Relaxed structures from a DFT study of interstitial C near the interface of SiO2 on 4H-SiC(11-20)

They can include metastable forms and reference structures, such as a clean host or a free molecule. Learned potentials proposed many of the starting structures, and made any amorphous part.

A periodic cell (C81H4O57Si106, charge +1, net moment 1 μB), relaxed in HSE06:
248
Lattice="10.6618 0 0 0 10.0772 0 0.455 0.5969 26.1351" pbc="T T T"
C 8.097 2.136 0.532
Si 2.798 0.159 0.648
C 2.811 2.084 0.598
Si 8.116 0.212 0.744
C 4.547 7.09 0.695
C 10.034 7.229 0.733
Si 6.327 7.657 0.737
C 6.413 9.543 0.661
Si 1.011 2.645 0.777
Si 6.321 2.733 0.792
C 0.935 4.541 0.787
C 6.334 4.602 0.829
Si 4.556 5.204 0.75
Si 9.928 5.357 0.807
C 1.076 9.525 0.777
Si 1.165 7.679 0.913
Si 0.128 0.179 2.248
Si 5.442 0.159 2.196
Si 3.684 2.674 2.202
Si 9.026 2.744 2.164
Si 9.045 7.778 2.249
C 3.672 9.625 2.213
C 9.017 9.667 2.242
C 5.453 2.047 2.263
C 0.115 2.064 2.267
C 3.681 4.557 2.257
C 9.026 4.632 2.28
Si 1.908 5.169 2.307
Si 7.25 5.233 2.343
C 7.269 7.114 2.253
Si 3.71 7.722 2.281
C 1.977 7.038 2.388
C 2.789 2.063 3.747
C 8.127 2.093 3.719
C 6.355 9.622 3.739
Si 2.797 0.172 3.767
Si 8.125 0.199 3.775
Si 1.01 2.685 3.807
Si 6.346 2.687 3.796
C 1.015 4.565 3.826
C 6.344 4.575 3.822
Si 4.573 5.205 3.801
Si 9.913 5.221 3.823
C 4.61 7.103 3.79
C 9.916 7.12 3.787
Si 1.034 7.725 3.842
Si 6.375 7.738 3.794
C 1.026 9.614 3.776
Si 0.132 0.169 5.321
Si 5.461 0.169 5.298
C 0.125 2.059 5.327
C 5.459 2.06 5.315
Si 3.682 2.684 5.302
Si 9.016 2.695 5.3
C 3.686 4.573 5.324
C 9.018 4.581 5.333
Si 7.243 5.21 5.348
C 7.256 7.104 5.317
Si 3.698 7.725 5.323
Si 9.024 7.736 5.325
C 3.688 9.614 5.298
C 9.013 9.626 5.302
Si 1.914 5.204 5.351
C 1.923 7.099 5.354
Si 2.797 0.165 6.843
Si 8.127 0.17 6.845
C 2.793 2.059 6.832
C 8.124 2.064 6.832
C 4.588 7.097 6.843
C 9.918 7.103 6.85
Si 6.36 7.725 6.848
C 6.352 9.613 6.829
Si 1.017 2.684 6.868
Si 6.348 2.684 6.857
C 1.023 4.572 6.873
C 6.353 4.572 6.864
Si 4.58 5.204 6.862
Si 9.913 5.208 6.867
Si 1.03 7.725 6.877
C 1.021 9.613 6.851
C 5.458 2.056 8.384
C 10.788 2.059 8.402
Si 3.681 2.679 8.375
Si 9.014 2.684 8.383
C 3.691 4.567 8.389
C 9.023 4.572 8.387
Si 1.919 5.201 8.408
Si 7.25 5.202 8.394
C 1.923 7.096 8.398
C 7.256 7.096 8.367
Si 3.697 7.719 8.377
Si 9.028 7.723 8.385
C 3.686 9.607 8.372
C 9.016 9.612 8.374
Si 5.46 10.241 8.373
Si 10.791 10.243 8.393
C 2.787 2.049 9.896
C 8.12 2.055 9.913
Si 1.015 2.68 9.949
Si 6.346 2.678 9.927
C 1.033 4.567 9.94
C 6.363 4.565 9.922
Si 4.589 5.195 9.925
Si 9.922 5.199 9.918
C 4.596 7.088 9.889
C 9.93 7.093 9.908
Si 1.036 7.72 9.931
Si 6.37 7.718 9.896
C 1.015 9.612 9.926
C 6.349 9.607 9.9
Si 2.791 10.234 9.912
Si 8.125 10.238 9.911
Si 3.671 2.668 11.426
C 9.04 4.565 11.443
Si 7.264 5.194 11.448
C 7.289 7.089 11.405
Si 3.707 7.701 11.416
Si 9.058 7.721 11.444
C 3.68 9.592 11.443
C 9.012 9.607 11.439
Si 5.444 10.241 11.431
C 5.445 2.053 11.46
C 10.776 2.067 11.504
Si 9.007 2.677 11.452
C 3.701 4.549 11.457
Si 1.937 5.197 11.476
C 1.936 7.09 11.455
Si 10.785 10.245 11.469
C 2.738 2.022 12.902
C 4.654 7.021 12.878
Si 6.388 7.724 12.9
C 8.088 2.028 12.976
Si 6.336 2.672 13.009
C 1.093 4.606 13.047
C 6.384 4.553 12.995
Si 4.605 5.144 13.001
Si 9.962 5.213 12.956
C 9.968 7.094 12.982
Si 1.083 7.727 13.008
C 1.003 9.602 12.999
C 6.309 9.614 12.951
Si 2.764 10.22 12.975
Si 8.09 10.208 12.971
Si 1.021 2.707 13.056
Si 3.576 2.584 14.422
Si 8.983 2.706 14.421
C 7.277 7.139 14.417
Si 3.861 7.673 14.371
C 5.363 2.031 14.528
C 9.044 4.586 14.455
Si 7.298 5.283 14.46
C 2.084 7.192 14.54
Si 9.034 7.676 14.498
C 3.714 9.514 14.464
C 8.995 9.533 14.452
Si 5.44 10.219 14.522
Si 10.706 10.19 14.504
C 10.729 2.011 14.58
C 3.74 4.484 14.602
Si 2.003 5.311 14.599
H 8.5 9.908 15.355
H 2.897 2.063 15.625
O 4.781 7.265 15.696
O 5.517 2.66 15.826
O 0.967 5.04 15.822
O 6.455 5 15.829
O 9.7 6.888 15.824
Si 6.316 7.834 15.838
O 3.075 9.475 15.78
O 6.208 9.475 15.767
O 8.46 2.303 15.939
Si 10.019 5.28 15.895
O 0.571 9.433 15.858
O 0.343 2.398 15.969
Si 5.034 4.24 15.983
Si 1.812 8.399 15.976
Si 9.689 2.762 16.916
O 9.611 4.374 17.188
O 7.092 7.519 17.213
O 1.751 7.651 17.406
O 4.502 4.49 17.478
O 9.669 1.998 18.31
Si 7.365 8.016 18.709
O 8.678 8.94 18.932
Si 4.693 4.188 19.039
Si 1.807 7.755 19.014
O 6.003 8.69 19.213
O 3.34 8.124 19.346
O 4.098 2.747 19.398
O 6.254 4.256 19.477
O 8.833 5.862 19.494
O 0.659 8.797 19.48
C 7.888 6.519 19.73
Si 9.411 2.053 19.893
O 3.922 5.302 19.894
O 1.56 6.403 19.883
Si 4.613 8.838 20.001
Si 9.857 9.167 20.036
O 4.207 10.376 19.96
O 7.875 2.374 20.243
O 1.853 1.763 20.281
Si 3.464 1.638 20.361
O 9.802 0.622 20.495
O 10.338 3.138 20.635
Si 6.962 3.578 20.759
Si 2.623 5.591 20.8
Si 1.126 2.844 21.258
O 1.936 4.236 21.314
O 9.536 8.337 21.386
O 4.909 8.252 21.473
O 7.83 4.593 21.685
O 5.824 3.126 21.787
O 3.675 1.803 21.958
O 3.182 6.388 22.108
Si 4.552 7.123 22.557
O 5.778 6.043 22.705
Si 4.997 2.168 22.765
O 1.011 2.281 22.788
Si 7.319 5.609 22.788
Si 8.973 8.313 22.881
O 8.261 6.866 23.028
O 5.872 0.867 23.074
O 7.938 9.504 23.219
O 10.191 8.372 23.95
Si 7.175 0.626 23.989
O 8.012 2.052 23.961
O 10.019 3.757 24.024
O 4.413 7.863 23.976
O 4.601 2.94 24.11
Si 0.869 3.13 24.145
O 2.236 4.008 24.336
O 7.571 4.771 24.306
Si 8.696 3.246 24.794
Si 3.635 3.677 25.156
Si 3.953 8.355 25.425
Si 10.312 9.017 25.417
O 7.475 7.47 25.548
O 3.868 9.991 25.509
O 9.136 10.139 25.537
O 6.474 10.494 25.454
O 0.732 2.493 25.633
O 4.304 5.11 25.565
Si 7.785 5.875 25.614
O 0.961 9.994 25.572
H 6.051 2.938 25.719
O 9.367 5.586 25.708
O 2.462 7.757 25.73
H 1.914 5.54 26.054

A periodic cell (C81H4O57Si106), relaxed in HSE06:
248
Lattice="10.6618 0 0 0 10.0772 0 0.455 0.5969 26.1351" pbc="T T T"
C 8.1 2.103 0.546
Si 2.805 0.15 0.642
C 2.823 2.073 0.602
Si 8.117 0.202 0.744
Si 4.575 5.181 0.74
C 4.553 7.07 0.68
Si 6.345 7.612 0.695
C 6.419 9.509 0.65
Si 1.022 2.631 0.779
Si 6.329 2.72 0.79
C 0.938 4.529 0.796
C 6.339 4.591 0.847
Si 9.927 5.351 0.803
C 10.054 7.221 0.75
C 1.085 9.513 0.772
Si 1.179 7.668 0.908
Si 9.021 2.723 2.15
Si 5.451 0.142 2.184
Si 0.13 0.168 2.24
Si 3.697 2.662 2.198
C 7.277 7.101 2.244
Si 9.052 7.767 2.247
C 3.677 9.611 2.21
C 9.021 9.652 2.248
C 5.46 2.03 2.273
C 0.119 2.051 2.271
C 3.686 4.546 2.255
C 9.031 4.616 2.282
Si 1.915 5.157 2.303
Si 7.254 5.219 2.331
Si 3.722 7.707 2.265
C 1.987 7.027 2.387
C 2.793 2.055 3.748
C 8.134 2.084 3.729
C 6.36 9.611 3.739
Si 2.802 0.163 3.758
Si 8.129 0.191 3.771
Si 1.013 2.676 3.801
Si 6.351 2.677 3.793
C 1.019 4.557 3.829
C 6.351 4.566 3.828
Si 4.581 5.195 3.792
Si 9.915 5.209 3.816
C 4.617 7.094 3.785
C 9.921 7.11 3.792
Si 1.04 7.716 3.834
Si 6.384 7.728 3.778
C 1.031 9.605 3.775
Si 0.135 0.165 5.314
Si 5.466 0.164 5.291
C 0.128 2.055 5.33
C 5.463 2.056 5.321
Si 3.685 2.68 5.297
Si 9.018 2.69 5.296
C 3.69 4.57 5.324
C 9.022 4.577 5.337
Si 1.917 5.2 5.345
Si 7.247 5.205 5.344
C 7.259 7.1 5.316
Si 3.703 7.72 5.314
Si 9.028 7.731 5.321
C 3.691 9.609 5.297
C 9.017 9.621 5.306
C 1.927 7.095 5.354
Si 2.8 0.166 6.837
Si 8.129 0.171 6.841
C 2.795 2.059 6.834
C 8.126 2.064 6.837
C 4.59 7.098 6.843
Si 6.363 7.725 6.843
C 6.354 9.613 6.832
Si 1.019 2.684 6.864
Si 6.35 2.684 6.855
C 1.026 4.572 6.874
C 6.356 4.573 6.869
Si 4.583 5.203 6.857
Si 9.915 5.208 6.863
C 9.92 7.104 6.853
Si 1.033 7.725 6.871
C 1.023 9.614 6.851
C 5.458 2.062 8.389
C 10.788 2.064 8.403
Si 3.682 2.684 8.373
Si 9.014 2.689 8.382
C 3.693 4.573 8.39
C 9.024 4.577 8.39
Si 1.919 5.206 8.404
Si 7.25 5.208 8.393
C 1.924 7.101 8.398
C 7.256 7.102 8.373
Si 3.698 7.723 8.373
Si 9.029 7.729 8.383
C 3.686 9.612 8.373
C 9.017 9.617 8.376
Si 5.461 10.245 8.371
Si 10.792 10.248 8.387
C 2.787 2.058 9.898
C 8.119 2.065 9.917
Si 1.014 2.689 9.946
Si 6.345 2.688 9.929
C 1.032 4.577 9.94
C 6.362 4.576 9.927
Si 4.588 5.204 9.923
Si 9.92 5.209 9.917
C 4.596 7.098 9.893
C 9.928 7.104 9.912
Si 1.035 7.73 9.927
Si 6.369 7.728 9.9
C 1.014 9.621 9.925
C 6.347 9.617 9.905
Si 2.791 10.243 9.91
Si 8.123 10.248 9.909
Si 3.668 2.682 11.426
C 9.037 4.58 11.446
C 7.285 7.105 11.419
Si 3.706 7.715 11.417
Si 9.055 7.736 11.445
C 3.678 9.605 11.444
C 9.008 9.623 11.441
Si 5.441 10.255 11.435
C 5.443 2.068 11.466
C 10.772 2.082 11.505
Si 9.003 2.692 11.453
C 3.699 4.564 11.458
Si 1.933 5.211 11.473
Si 7.26 5.209 11.452
C 1.934 7.105 11.453
Si 10.781 10.259 11.464
C 2.734 2.04 12.904
C 4.651 7.039 12.883
Si 6.385 7.744 12.918
C 8.083 2.049 12.982
Si 6.331 2.692 13.017
C 1.086 4.624 13.043
C 6.38 4.574 13.002
Si 4.601 5.163 13
Si 9.955 5.232 12.958
C 9.961 7.114 12.984
Si 1.078 7.746 13.002
C 0.998 9.621 12.994
C 6.303 9.634 12.959
Si 2.761 10.237 12.975
Si 8.083 10.229 12.97
Si 1.016 2.726 13.055
Si 3.569 2.606 14.423
Si 8.978 2.733 14.428
C 7.268 7.167 14.45
Si 3.858 7.693 14.377
C 8.988 9.559 14.448
C 5.355 2.055 14.538
C 9.038 4.614 14.46
Si 7.291 5.308 14.471
C 2.079 7.213 14.527
Si 9.027 7.703 14.502
C 3.707 9.533 14.468
Si 5.434 10.24 14.534
Si 10.696 10.22 14.493
C 10.723 2.039 14.58
C 3.732 4.506 14.596
Si 1.996 5.332 14.593
H 8.497 9.934 15.353
H 2.886 2.087 15.624
O 4.773 7.288 15.705
O 5.496 2.689 15.837
O 6.446 5.019 15.835
O 0.961 5.065 15.814
O 9.699 6.923 15.824
O 0.562 9.469 15.843
O 3.061 9.485 15.781
O 6.2 9.5 15.779
O 8.46 2.335 15.948
Si 10.014 5.315 15.9
Si 6.306 7.859 15.889
O 0.338 2.426 15.969
Si 5.017 4.274 15.988
Si 1.786 8.417 15.957
Si 9.69 2.802 16.925
O 9.608 4.414 17.189
O 7.016 7.574 17.306
O 1.655 7.644 17.36
O 4.458 4.566 17.46
O 9.682 2.071 18.331
Si 7.239 8.131 18.808
Si 4.605 4.324 19.04
Si 1.687 7.819 18.965
O 8.563 9.071 18.959
O 5.862 8.853 19.235
O 3.236 8.149 19.259
O 3.997 2.903 19.415
O 0.568 8.914 19.372
O 6.152 4.381 19.503
O 8.671 6.073 19.49
O 3.918 10.514 19.6
O 3.788 5.445 19.836
Si 9.353 2.156 19.907
O 1.409 6.497 19.862
Si 4.408 9.031 19.894
C 7.754 6.732 19.953
Si 9.794 9.279 20.015
O 7.799 2.461 20.167
Si 3.343 1.742 20.288
O 1.744 1.94 20.258
O 9.748 0.726 20.507
O 10.233 3.255 20.688
Si 6.873 3.631 20.753
Si 2.509 5.727 20.777
Si 1.04 2.982 21.282
O 1.853 4.374 21.341
O 9.588 8.442 21.378
O 4.532 8.695 21.465
O 5.738 3.087 21.726
O 7.686 4.673 21.663
Si 7.284 6.227 21.749
O 3.665 1.68 21.871
O 3.067 6.587 22.036
O 5.725 6.454 22.145
Si 4.428 7.389 22.407
Si 4.952 2.119 22.72
O 1.018 2.346 22.779
O 8.207 6.932 22.878
Si 8.988 8.349 22.867
O 5.868 0.86 23.069
O 7.95 9.528 23.206
O 4.421 7.872 23.942
Si 7.177 0.635 23.984
O 8.055 2.001 23.965
O 10.184 8.339 23.959
O 4.518 2.883 24.06
O 10.024 3.747 24.075
Si 0.856 3.141 24.173
O 2.221 4.029 24.367
O 7.585 4.537 24.497
Si 8.635 3.277 24.779
Si 3.634 3.661 25.145
Si 3.966 8.343 25.405
Si 10.316 8.99 25.426
O 6.475 10.469 25.446
Si 7.779 5.782 25.545
O 7.455 7.401 25.508
O 3.872 9.979 25.506
O 0.77 2.453 25.642
O 4.327 5.08 25.555
O 0.973 9.964 25.567
O 9.146 10.105 25.556
O 9.388 5.641 25.703
O 2.475 7.742 25.725
H 6.009 2.886 25.76
H 1.917 5.524 26.06

A periodic cell (C81H4O57Si106, charge -1, net moment 1 μB), relaxed in HSE06:
248
Lattice="10.6618 0 0 0 10.0772 0 0.455 0.5969 26.1351" pbc="T T T"
Si 2.817 0.193 0.619
C 2.845 2.125 0.598
C 8.117 2.113 0.589
Si 6.352 2.82 0.738
C 6.379 4.698 0.744
Si 4.621 5.252 0.714
C 4.594 7.142 0.667
Si 8.114 0.246 0.823
Si 1.045 2.678 0.794
C 0.95 4.57 0.807
Si 9.92 5.373 0.78
C 10.08 7.242 0.803
Si 6.393 7.709 0.797
C 1.094 9.544 0.763
C 6.405 9.598 0.761
Si 1.205 7.698 0.896
Si 0.143 0.206 2.24
Si 5.457 0.227 2.233
Si 3.726 2.724 2.186
Si 9.027 2.765 2.153
C 3.711 4.607 2.239
C 3.686 9.671 2.208
C 0.132 2.092 2.279
C 5.486 2.113 2.269
C 9.033 4.657 2.276
Si 1.936 5.207 2.293
Si 7.259 5.283 2.272
C 7.294 7.165 2.338
Si 3.746 7.765 2.251
Si 9.069 7.801 2.283
C 9.041 9.685 2.299
C 2.015 7.076 2.386
Si 2.811 0.215 3.749
C 2.808 2.107 3.742
C 8.145 2.13 3.742
Si 8.139 0.239 3.796
Si 1.027 2.723 3.796
Si 6.365 2.739 3.783
C 1.033 4.603 3.823
C 6.367 4.624 3.802
Si 4.599 5.248 3.774
Si 9.924 5.251 3.803
C 4.63 7.149 3.788
C 9.945 7.149 3.818
Si 1.058 7.759 3.828
Si 6.395 7.785 3.821
C 1.045 9.65 3.779
C 6.367 9.671 3.779
Si 0.144 0.209 5.31
Si 5.473 0.22 5.303
C 0.138 2.1 5.33
C 5.472 2.11 5.321
Si 3.696 2.73 5.285
Si 9.027 2.736 5.293
C 3.702 4.619 5.312
C 9.032 4.621 5.333
Si 1.929 5.246 5.333
Si 7.257 5.254 5.322
C 7.273 7.147 5.347
Si 3.713 7.77 5.304
Si 9.042 7.773 5.33
C 3.7 9.659 5.296
C 9.029 9.664 5.326
C 1.941 7.14 5.354
Si 2.806 0.211 6.826
Si 8.136 0.215 6.845
C 2.802 2.104 6.826
C 8.133 2.108 6.84
Si 6.357 2.731 6.846
Si 4.592 5.249 6.839
C 4.6 7.143 6.837
Si 6.372 7.771 6.849
C 6.361 9.659 6.842
Si 1.026 2.727 6.855
C 1.034 4.615 6.866
C 6.365 4.618 6.855
Si 9.923 5.25 6.853
C 9.932 7.145 6.861
Si 1.042 7.768 6.862
C 1.031 9.656 6.851
Si 5.466 0.211 8.365
Si 10.797 0.212 8.379
C 5.463 2.104 8.383
C 10.793 2.104 8.398
Si 3.687 2.726 8.358
Si 9.019 2.73 8.376
C 3.699 4.614 8.375
C 9.03 4.617 8.383
Si 1.926 5.246 8.389
Si 7.257 5.249 8.376
C 1.932 7.142 8.389
C 7.265 7.142 8.373
Si 3.704 7.765 8.355
Si 9.036 7.768 8.379
C 3.691 9.654 8.365
C 9.023 9.657 8.38
C 2.789 2.096 9.884
C 8.122 2.103 9.915
Si 1.017 2.727 9.935
Si 6.348 2.726 9.916
C 1.036 4.613 9.927
C 6.367 4.613 9.91
Si 4.593 5.242 9.901
Si 9.926 5.246 9.905
C 4.601 7.135 9.872
C 9.935 7.14 9.907
Si 1.04 7.767 9.91
Si 6.374 7.766 9.884
C 1.018 9.659 9.918
C 6.351 9.655 9.898
Si 2.793 10.282 9.893
Si 8.127 10.285 9.904
Si 3.669 2.717 11.408
Si 9.005 2.726 11.449
C 3.701 4.598 11.434
C 9.04 4.613 11.435
Si 7.265 5.243 11.428
C 1.936 7.138 11.432
C 7.292 7.138 11.395
Si 3.707 7.75 11.386
Si 9.058 7.769 11.433
C 3.679 9.641 11.425
C 9.01 9.656 11.437
Si 5.443 10.291 11.418
C 5.445 2.103 11.455
C 10.773 2.115 11.498
Si 1.936 5.244 11.453
Si 10.782 10.294 11.453
C 4.657 7.07 12.84
C 2.732 2.072 12.884
Si 9.958 5.26 12.944
Si 6.388 7.776 12.881
C 6.307 9.667 12.938
Si 2.757 10.271 12.949
C 8.089 2.079 12.984
Si 6.334 2.723 13.003
Si 1.016 2.754 13.047
C 6.384 4.603 12.974
C 1.087 4.651 13.023
Si 4.605 5.194 12.968
C 9.961 7.142 12.973
Si 1.074 7.776 12.973
C 0.996 9.653 12.983
Si 8.087 10.259 12.964
Si 3.846 7.723 14.315
Si 3.569 2.639 14.4
Si 8.982 2.755 14.439
C 9.042 4.634 14.449
Si 7.297 5.334 14.436
C 7.268 7.19 14.4
C 3.704 9.562 14.427
C 8.989 9.584 14.446
C 5.352 2.086 14.52
C 2.077 7.235 14.476
Si 9.025 7.726 14.49
Si 10.702 10.237 14.495
Si 5.428 10.271 14.503
C 10.729 2.06 14.59
C 3.733 4.538 14.556
Si 1.997 5.36 14.562
H 8.496 9.954 15.352
H 2.882 2.129 15.602
O 4.746 7.3 15.635
O 3.058 9.511 15.737
O 6.184 9.515 15.741
O 5.479 2.723 15.821
O 6.453 5.037 15.792
O 0.962 5.086 15.784
O 9.688 6.936 15.815
Si 6.273 7.871 15.81
O 0.566 9.458 15.835
Si 5.013 4.318 15.944
Si 10.016 5.33 15.887
Si 1.806 8.418 15.913
O 0.343 2.442 15.983
O 8.47 2.365 15.964
Si 9.7 2.814 16.955
O 9.626 4.438 17.196
O 6.945 7.519 17.201
O 1.75 7.568 17.272
O 4.442 4.668 17.393
O 9.698 2.073 18.358
Si 7.154 8.059 18.696
O 8.578 8.841 18.746
Si 4.587 4.266 18.942
Si 1.807 7.791 18.873
O 3.349 8.163 19.13
O 5.919 9.011 19.116
O 3.757 2.925 19.16
O 0.652 8.891 19.168
O 6.12 4.036 19.34
O 3.937 0.474 19.528
O 7.096 6.758 19.608
O 1.552 6.494 19.809
Si 4.47 9.084 19.813
Si 9.823 9.066 19.768
Si 9.369 1.987 19.947
O 3.911 5.386 19.862
Si 3.353 1.779 20.193
O 7.84 2.361 20.248
O 1.752 1.83 20.324
O 9.666 0.467 20.391
Si 6.96 3.643 20.669
O 10.246 3.045 20.786
Si 2.606 5.694 20.762
O 9.734 7.916 20.897
O 7.818 4.898 21.17
Si 7.337 6.446 21.192
Si 1.093 2.92 21.324
O 1.855 4.353 21.265
O 4.522 8.761 21.39
O 3.858 1.914 21.71
C 8.678 7.601 21.684
O 5.979 3.297 21.88
O 5.888 6.635 21.948
O 3.198 6.556 22.004
Si 4.539 7.439 22.334
Si 5.054 2.292 22.708
O 1.161 2.335 22.832
O 5.851 0.977 23.132
Si 8.545 7.992 23.436
O 7.609 9.303 23.572
O 7.854 6.556 23.761
O 4.475 7.904 23.89
O 8.142 1.853 24.017
O 4.483 3.004 24.019
O 10.035 3.654 24.047
Si 7.083 0.63 24.118
O 10.017 8.29 24.088
Si 0.887 3.146 24.201
O 2.199 4.105 24.398
O 7.585 4.324 24.615
Si 8.677 3.168 24.821
Si 3.632 3.746 25.149
Si 7.849 5.879 25.289
Si 4.004 8.377 25.368
Si 10.275 9 25.502
O 3.859 10.013 25.472
O 4.31 5.168 25.553
O 0.965 9.956 25.563
O 6.399 10.62 25.601
O 0.807 2.467 25.671
O 9.447 5.612 25.66
O 2.518 7.768 25.718
O 9.156 10.15 25.658
H 5.945 2.923 25.804
O 7.735 7.589 25.797
H 1.923 5.563 26.068

A periodic cell (C81H4O57Si106, charge -2), relaxed in HSE06:
248
Lattice="10.6618 0 0 0 10.0772 0 0.455 0.5969 26.1351" pbc="T T T"
Si 2.829 0.2 0.631
C 2.861 2.126 0.608
C 8.139 2.141 0.576
Si 6.38 2.841 0.725
C 6.402 4.708 0.712
Si 4.649 5.251 0.693
C 4.591 7.145 0.655
C 6.426 9.592 0.704
Si 8.125 0.269 0.8
Si 1.062 2.689 0.795
C 0.967 4.581 0.802
Si 9.939 5.396 0.771
C 10.087 7.266 0.811
Si 6.395 7.704 0.761
C 1.112 9.563 0.79
Si 1.207 7.717 0.906
Si 9.04 2.78 2.139
Si 0.149 0.22 2.245
Si 5.472 0.231 2.187
Si 3.741 2.731 2.181
C 3.724 4.613 2.231
Si 7.268 5.284 2.238
Si 3.753 7.765 2.24
C 3.702 9.673 2.211
C 0.143 2.105 2.282
C 5.5 2.119 2.256
C 9.048 4.669 2.268
Si 1.95 5.214 2.285
C 7.301 7.168 2.313
Si 9.072 7.814 2.273
C 9.045 9.701 2.293
C 2.022 7.082 2.394
Si 2.82 0.218 3.744
C 2.817 2.111 3.741
C 8.153 2.137 3.736
Si 8.144 0.246 3.784
Si 1.035 2.729 3.794
Si 6.373 2.743 3.769
C 1.04 4.609 3.821
C 6.377 4.627 3.79
Si 4.608 5.25 3.762
Si 9.929 5.258 3.794
C 4.636 7.151 3.783
C 9.946 7.157 3.818
Si 1.061 7.764 3.827
Si 6.402 7.786 3.797
C 1.051 9.656 3.785
C 6.373 9.674 3.755
Si 0.147 0.211 5.309
Si 5.477 0.219 5.284
C 0.141 2.102 5.329
C 5.476 2.11 5.313
Si 3.701 2.73 5.279
Si 9.03 2.738 5.286
C 3.706 4.62 5.308
C 9.035 4.624 5.329
Si 1.932 5.247 5.329
Si 7.259 5.254 5.309
C 7.273 7.149 5.337
Si 3.716 7.769 5.297
Si 9.042 7.775 5.325
C 3.703 9.659 5.296
C 9.03 9.667 5.323
C 1.943 7.142 5.359
Si 2.806 0.208 6.823
Si 8.135 0.213 6.84
C 2.802 2.102 6.824
C 8.133 2.106 6.837
Si 6.357 2.728 6.839
C 6.364 4.616 6.849
Si 4.591 5.246 6.835
Si 9.922 5.248 6.849
C 4.598 7.14 6.837
Si 6.37 7.768 6.84
C 6.359 9.657 6.834
Si 1.026 2.725 6.853
C 1.034 4.613 6.866
C 9.929 7.143 6.863
Si 1.04 7.766 6.864
C 1.03 9.655 6.854
Si 5.461 0.205 8.359
Si 10.792 0.206 8.38
C 5.459 2.098 8.379
C 10.789 2.099 8.398
Si 3.683 2.72 8.356
Si 9.014 2.724 8.373
C 3.694 4.608 8.374
C 9.026 4.612 8.382
Si 1.921 5.24 8.39
Si 7.251 5.242 8.371
C 1.926 7.136 8.398
C 7.258 7.136 8.371
Si 3.699 7.759 8.355
Si 9.03 7.763 8.379
C 3.686 9.648 8.367
C 9.017 9.652 8.381
C 2.782 2.087 9.884
C 8.115 2.093 9.914
Si 1.009 2.717 9.937
Si 6.339 2.715 9.915
C 1.028 4.605 9.93
C 6.358 4.603 9.906
Si 4.583 5.232 9.903
Si 9.916 5.236 9.907
C 4.59 7.126 9.876
C 9.923 7.131 9.912
Si 1.029 7.758 9.92
Si 6.364 7.756 9.883
C 6.341 9.646 9.897
C 1.008 9.65 9.922
Si 2.785 10.272 9.896
Si 8.117 10.275 9.904
Si 3.658 2.703 11.411
C 3.689 4.585 11.436
C 9.029 4.601 11.436
Si 7.252 5.229 11.427
C 7.274 7.125 11.396
Si 3.691 7.738 11.391
Si 9.043 7.756 11.439
C 3.665 9.628 11.434
C 8.996 9.643 11.44
Si 5.43 10.276 11.421
C 5.434 2.089 11.455
C 10.762 2.103 11.499
Si 8.993 2.712 11.451
Si 1.924 5.232 11.461
C 1.92 7.127 11.45
Si 10.769 10.28 11.457
C 4.629 7.057 12.848
C 2.719 2.055 12.885
Si 6.365 7.756 12.885
C 6.287 9.648 12.943
C 8.075 2.061 12.984
Si 6.319 2.703 13.009
C 1.074 4.638 13.03
C 6.367 4.583 12.968
Si 4.587 5.178 12.975
Si 9.945 5.244 12.95
C 9.942 7.126 12.979
Si 1.054 7.76 13.001
C 0.978 9.636 12.988
Si 8.069 10.24 12.97
Si 2.739 10.254 12.964
Si 1.002 2.739 13.051
Si 3.804 7.702 14.327
Si 3.555 2.617 14.405
Si 8.968 2.735 14.442
C 9.028 4.612 14.449
Si 7.284 5.305 14.429
C 7.249 7.159 14.396
C 5.337 2.057 14.529
C 2.04 7.22 14.529
Si 9.002 7.702 14.5
C 3.673 9.541 14.454
C 8.969 9.562 14.45
Si 5.408 10.237 14.519
Si 10.682 10.222 14.497
C 10.714 2.043 14.586
C 3.716 4.514 14.561
Si 1.978 5.341 14.582
H 8.478 9.931 15.358
H 2.859 2.1 15.598
O 4.711 7.248 15.618
O 6.166 9.457 15.741
O 5.442 2.688 15.835
O 6.444 4.981 15.775
O 0.94 5.059 15.799
O 9.665 6.906 15.819
Si 6.238 7.809 15.806
O 0.55 9.468 15.839
O 3.045 9.482 15.774
Si 9.992 5.298 15.901
O 8.456 2.332 15.96
O 0.328 2.419 15.977
Si 4.996 4.29 15.957
Si 1.772 8.414 16
Si 9.685 2.766 16.967
O 9.6 4.394 17.198
O 6.862 7.38 17.192
O 4.438 4.666 17.394
O 1.63 7.674 17.416
O 9.704 2 18.349
Si 6.578 7.964 18.673
O 5.055 8.521 18.671
O 7.756 9.043 18.938
Si 4.487 4.301 18.965
Si 1.264 7.843 19.02
O 3.63 2.965 19.144
O 10.442 8.44 19.132
O 5.977 4.031 19.453
O 2.47 8.779 19.54
O 4.196 0.566 19.649
O 6.584 6.75 19.684
O 3.75 5.457 19.785
Si 4.032 9.063 19.796
Si 9.3 1.889 19.934
O 1.395 6.465 19.858
Si 9.064 8.898 19.94
Si 3.422 1.815 20.239
O 7.818 2.448 20.151
O 1.825 1.699 20.409
O 9.418 10.438 20.379
Si 6.965 3.7 20.694
O 10.25 2.864 20.795
Si 2.476 5.668 20.77
O 7.818 4.99 21.087
O 1.799 4.269 21.229
Si 7.265 6.521 21.164
C 8.62 7.733 21.224
Si 1.092 2.808 21.337
O 4.427 8.597 21.283
O 3.954 2.075 21.729
O 9.881 7.335 21.915
O 6.155 3.309 22.015
O 3.14 6.449 22.034
O 5.877 6.589 22.099
Si 4.482 7.357 22.331
Si 5.181 2.276 22.747
O 1.169 2.274 22.864
O 5.952 0.91 23.076
Si 8.886 7.976 23.091
O 7.937 9.338 23.418
O 8.095 6.631 23.632
O 4.395 7.925 23.861
Si 7.24 0.552 24.023
O 8.171 1.892 24.008
O 10.078 3.683 24.048
O 4.573 2.92 24.087
O 10.168 8.332 24.098
Si 0.914 3.133 24.202
O 2.255 4.058 24.38
O 7.627 4.398 24.549
Si 8.693 3.217 24.786
Si 3.678 3.713 25.145
Si 7.93 5.972 25.152
Si 3.995 8.389 25.354
O 4.331 5.149 25.545
Si 10.307 9.03 25.49
O 3.874 10.027 25.486
O 6.478 10.516 25.495
O 9.482 5.645 25.648
O 0.999 9.985 25.597
O 0.819 2.479 25.683
O 7.674 7.588 25.726
O 2.515 7.784 25.735
O 9.195 10.186 25.653
H 6.018 2.886 25.785
H 1.945 5.564 26.059
